Relaxed surfaces of YPd2Zn9 (I41/amd)

Miller indices refer to the conventional cell with roughly a = 10.6 Å, c = 6.9 Å. A slab's termination, or an adsorbate's site, needn't be the most stable one. Unless it was free, the lattice is the bulk crystal's, which may come from another functional.

A (110) slab (8 Pd, 4 Y and 36 Zn atoms), relaxed in r2SCAN with the first 20 atoms held:
48
Lattice="6.8447 0 0 0 14.7371 0 0 0 22.6685" pbc="T T F"
Zn 6.336 4.891 10.067
Zn 2.22 6.162 10.067
Zn 2.914 12.26 10.067
Zn 5.642 13.53 10.067
Zn 3.931 4.259 10.699
Zn 4.625 6.793 10.699
Zn 0.509 11.628 10.699
Zn 1.202 14.162 10.699
Zn 2.567 1.842 11.334
Y 5.989 1.842 11.334
Y 2.567 9.211 11.334
Zn 5.989 9.211 11.334
Zn 1.202 4.259 11.969
Zn 0.509 6.793 11.969
Zn 4.625 11.628 11.969
Zn 3.931 14.162 11.969
Zn 5.642 4.891 12.601
Zn 2.914 6.162 12.601
Zn 2.22 12.26 12.601
Zn 6.336 13.53 12.601
Zn 4.278 12.895 7.863
Y 0.856 12.895 7.983
Zn 5.63 0.448 8.094
Zn 2.926 10.605 8.094
Zn 6.3 2.897 8.475
Zn 2.256 8.156 8.475
Zn 1.28 1.148 8.563
Zn 0.431 9.905 8.563
Zn 3.831 2.422 8.88
Zn 4.725 8.631 8.88
Pd 3.371 0.017 9.387
Pd 5.185 11.036 9.387
Pd 1.631 3.51 9.607
Pd 0.081 7.543 9.607
Pd 1.631 0.174 13.061
Pd 0.081 10.878 13.061
Pd 3.371 3.667 13.281
Pd 5.185 7.386 13.281
Zn 3.831 1.262 13.789
Zn 4.725 9.791 13.789
Zn 1.28 2.536 14.106
Zn 0.431 8.516 14.106
Zn 6.3 0.787 14.193
Zn 2.256 10.266 14.193
Zn 5.63 3.236 14.575
Zn 2.926 7.817 14.575
Y 0.856 5.526 14.685
Zn 4.278 5.526 14.806

A (110) slab with Cl added as an adsorbate (1 Cl, 8 Pd, 4 Y and 36 Zn atoms), relaxed in r2SCAN with the first 26 atoms held:
49
Lattice="6.8447 0 0 0 14.7371 0 0 0 22.6685" pbc="T T F"
Zn 4.278 12.895 6.613
Y 0.856 12.895 6.733
Zn 5.63 0.448 6.844
Zn 2.926 10.605 6.844
Zn 6.3 2.897 7.225
Zn 2.256 8.156 7.225
Zn 1.28 1.148 7.313
Zn 0.431 9.905 7.313
Zn 3.831 2.422 7.63
Zn 4.725 8.631 7.63
Pd 3.371 0.017 8.137
Pd 5.185 11.036 8.137
Pd 1.631 3.51 8.357
Pd 0.081 7.543 8.357
Zn 6.336 4.891 8.817
Zn 2.22 6.162 8.817
Zn 2.914 12.26 8.817
Zn 5.642 13.53 8.817
Zn 3.931 4.259 9.449
Zn 4.625 6.793 9.449
Zn 0.509 11.628 9.449
Zn 1.202 14.162 9.449
Zn 2.567 1.842 10.084
Y 5.989 1.842 10.084
Y 2.567 9.211 10.084
Zn 5.989 9.211 10.084
Zn 4.646 11.606 10.715
Zn 3.911 14.162 10.7
Zn 1.221 4.242 10.774
Zn 0.461 6.817 10.77
Zn 5.604 4.84 11.297
Zn 2.962 6.158 11.332
Zn 2.149 12.422 11.46
Zn 6.401 13.413 11.453
Pd 1.618 0.215 11.813
Pd 0.109 10.872 11.807
Pd 3.386 3.651 12.007
Pd 5.192 7.256 12.186
Zn 3.834 1.25 12.54
Zn 4.79 9.731 12.512
Zn 1.27 2.54 12.835
Zn 0.43 8.528 12.836
Zn 6.291 0.753 12.935
Zn 2.299 10.357 12.895
Zn 2.931 7.93 13.144
Zn 5.647 3.19 13.303
Y 0.89 5.514 13.565
Zn 4.312 5.388 13.68
Cl 2.603 5.498 15.518

A (110) slab with Cl added as an adsorbate (1 Cl, 8 Pd, 4 Y and 36 Zn atoms), relaxed in r2SCAN with the first 26 atoms held:
49
Lattice="6.8447 0 0 0 14.7371 0 0 0 22.6685" pbc="T T F"
Zn 4.278 12.895 6.613
Y 0.856 12.895 6.733
Zn 5.63 0.448 6.844
Zn 2.926 10.605 6.844
Zn 6.3 2.897 7.225
Zn 2.256 8.156 7.225
Zn 1.28 1.148 7.313
Zn 0.431 9.905 7.313
Zn 3.831 2.422 7.63
Zn 4.725 8.631 7.63
Pd 3.371 0.017 8.137
Pd 5.185 11.036 8.137
Pd 1.631 3.51 8.357
Pd 0.081 7.543 8.357
Zn 6.336 4.891 8.817
Zn 2.22 6.162 8.817
Zn 2.914 12.26 8.817
Zn 5.642 13.53 8.817
Zn 3.931 4.259 9.449
Zn 4.625 6.793 9.449
Zn 0.509 11.628 9.449
Zn 1.202 14.162 9.449
Zn 2.567 1.842 10.084
Y 5.989 1.842 10.084
Y 2.567 9.211 10.084
Zn 5.989 9.211 10.084
Zn 4.652 11.622 10.708
Zn 3.903 14.166 10.705
Zn 1.219 4.238 10.769
Zn 0.492 6.815 10.769
Zn 5.606 4.864 11.295
Zn 2.951 6.187 11.306
Zn 2.152 12.397 11.468
Zn 6.404 13.397 11.466
Pd 1.601 0.207 11.811
Pd 0.112 10.849 11.811
Pd 3.347 3.679 12.055
Pd 5.213 7.366 12.067
Zn 3.804 1.262 12.536
Zn 4.761 9.789 12.538
Zn 1.245 2.531 12.846
Zn 0.468 8.523 12.843
Zn 6.262 0.748 12.927
Zn 2.3 10.31 12.921
Zn 5.603 3.205 13.266
Zn 2.96 7.855 13.255
Zn 4.293 5.516 13.537
Y 0.864 5.524 13.655
Cl 1.095 5.514 16.091

A (110) slab with OH added as an adsorbate (1 H, 1 O, 8 Pd, 4 Y and 36 Zn atoms), relaxed in r2SCAN with the first 26 atoms held:
50
Lattice="6.8447 0 0 0 14.7371 0 0 0 22.6685" pbc="T T F"
Zn 4.278 12.895 6.613
Y 0.856 12.895 6.733
Zn 5.63 0.448 6.844
Zn 2.926 10.605 6.844
Zn 6.3 2.897 7.225
Zn 2.256 8.156 7.225
Zn 1.28 1.148 7.313
Zn 0.431 9.905 7.313
Zn 3.831 2.422 7.63
Zn 4.725 8.631 7.63
Pd 3.371 0.017 8.137
Pd 5.185 11.036 8.137
Pd 1.631 3.51 8.357
Pd 0.081 7.543 8.357
Zn 6.336 4.891 8.817
Zn 2.22 6.162 8.817
Zn 2.914 12.26 8.817
Zn 5.642 13.53 8.817
Zn 3.931 4.259 9.449
Zn 4.625 6.793 9.449
Zn 0.509 11.628 9.449
Zn 1.202 14.162 9.449
Zn 2.567 1.842 10.084
Y 5.989 1.842 10.084
Y 2.567 9.211 10.084
Zn 5.989 9.211 10.084
Zn 4.646 11.625 10.701
Zn 3.913 14.191 10.719
Zn 1.265 4.235 10.777
Zn 0.493 6.809 10.773
Zn 5.585 4.893 11.313
Zn 2.957 6.22 11.306
Zn 2.157 12.378 11.449
Zn 6.41 13.358 11.457
Pd 1.599 0.18 11.805
Pd 0.099 10.833 11.814
Pd 5.172 7.404 12.004
Pd 3.364 3.836 12.248
Zn 3.75 1.342 12.512
Zn 4.727 9.801 12.544
Zn 1.282 2.526 12.842
Zn 0.45 8.508 12.836
Zn 6.251 0.68 12.888
Zn 2.272 10.299 12.932
Zn 5.629 3.095 13.116
Zn 2.916 7.864 13.327
Y 0.782 5.539 13.571
Zn 4.293 5.699 13.733
O 5.969 5.504 14.972
H 5.767 5.081 15.81

A (110) slab with OH added as an adsorbate (1 H, 1 O, 8 Pd, 4 Y and 36 Zn atoms), relaxed in r2SCAN with the first 26 atoms held:
50
Lattice="6.8447 0 0 0 14.7371 0 0 0 22.6685" pbc="T T F"
Zn 4.278 12.895 6.613
Y 0.856 12.895 6.733
Zn 5.63 0.448 6.844
Zn 2.926 10.605 6.844
Zn 6.3 2.897 7.225
Zn 2.256 8.156 7.225
Zn 1.28 1.148 7.313
Zn 0.431 9.905 7.313
Zn 3.831 2.422 7.63
Zn 4.725 8.631 7.63
Pd 3.371 0.017 8.137
Pd 5.185 11.036 8.137
Pd 1.631 3.51 8.357
Pd 0.081 7.543 8.357
Zn 6.336 4.891 8.817
Zn 2.22 6.162 8.817
Zn 2.914 12.26 8.817
Zn 5.642 13.53 8.817
Zn 3.931 4.259 9.449
Zn 4.625 6.793 9.449
Zn 0.509 11.628 9.449
Zn 1.202 14.162 9.449
Zn 2.567 1.842 10.084
Y 5.989 1.842 10.084
Y 2.567 9.211 10.084
Zn 5.989 9.211 10.084
Zn 4.655 11.623 10.704
Zn 3.902 14.169 10.704
Zn 1.216 4.24 10.774
Zn 0.496 6.812 10.773
Zn 5.61 4.866 11.302
Zn 2.948 6.186 11.303
Zn 2.153 12.395 11.468
Zn 6.403 13.396 11.469
Pd 1.599 0.205 11.811
Pd 0.113 10.849 11.811
Pd 3.353 3.67 12.041
Pd 5.211 7.373 12.056
Zn 3.798 1.254 12.547
Zn 4.758 9.793 12.537
Zn 1.242 2.533 12.838
Zn 0.473 8.521 12.836
Zn 6.258 0.747 12.923
Zn 2.299 10.308 12.922
Zn 5.595 3.199 13.263
Zn 2.962 7.856 13.257
Zn 4.276 5.522 13.523
Y 0.859 5.525 13.74
O 0.882 5.521 15.726
H 0.901 5.519 16.68

A (110) slab (8 Pd, 4 Y and 36 Zn atoms), relaxed in r2SCAN with the first 26 atoms held:
48
Lattice="6.8447 0 0 0 14.7371 0 0 0 22.6685" pbc="T T F"
Zn 4.278 12.895 6.613
Y 0.856 12.895 6.733
Zn 5.63 0.448 6.844
Zn 2.926 10.605 6.844
Zn 6.3 2.897 7.225
Zn 2.256 8.156 7.225
Zn 1.28 1.148 7.313
Zn 0.431 9.905 7.313
Zn 3.831 2.422 7.63
Zn 4.725 8.631 7.63
Pd 3.371 0.017 8.137
Pd 5.185 11.036 8.137
Pd 1.631 3.51 8.357
Pd 0.081 7.543 8.357
Zn 6.336 4.891 8.817
Zn 2.22 6.162 8.817
Zn 2.914 12.26 8.817
Zn 5.642 13.53 8.817
Zn 3.931 4.259 9.449
Zn 4.625 6.793 9.449
Zn 0.509 11.628 9.449
Zn 1.202 14.162 9.449
Zn 2.567 1.842 10.084
Y 5.989 1.842 10.084
Y 2.567 9.211 10.084
Zn 5.989 9.211 10.084
Zn 4.653 11.619 10.712
Zn 3.903 14.17 10.714
Zn 1.215 4.222 10.755
Zn 0.493 6.838 10.758
Zn 5.591 4.865 11.293
Zn 2.96 6.198 11.289
Zn 2.147 12.388 11.46
Zn 6.406 13.399 11.459
Pd 1.603 0.21 11.815
Pd 0.108 10.837 11.815
Pd 3.335 3.691 12.077
Pd 5.214 7.372 12.079
Zn 3.806 1.279 12.536
Zn 4.743 9.782 12.546
Zn 6.259 0.762 12.922
Zn 1.248 2.534 12.881
Zn 0.459 8.518 12.898
Zn 2.292 10.287 12.925
Zn 5.62 3.234 13.302
Zn 2.932 7.819 13.314
Y 0.858 5.524 13.425
Zn 4.278 5.528 13.558
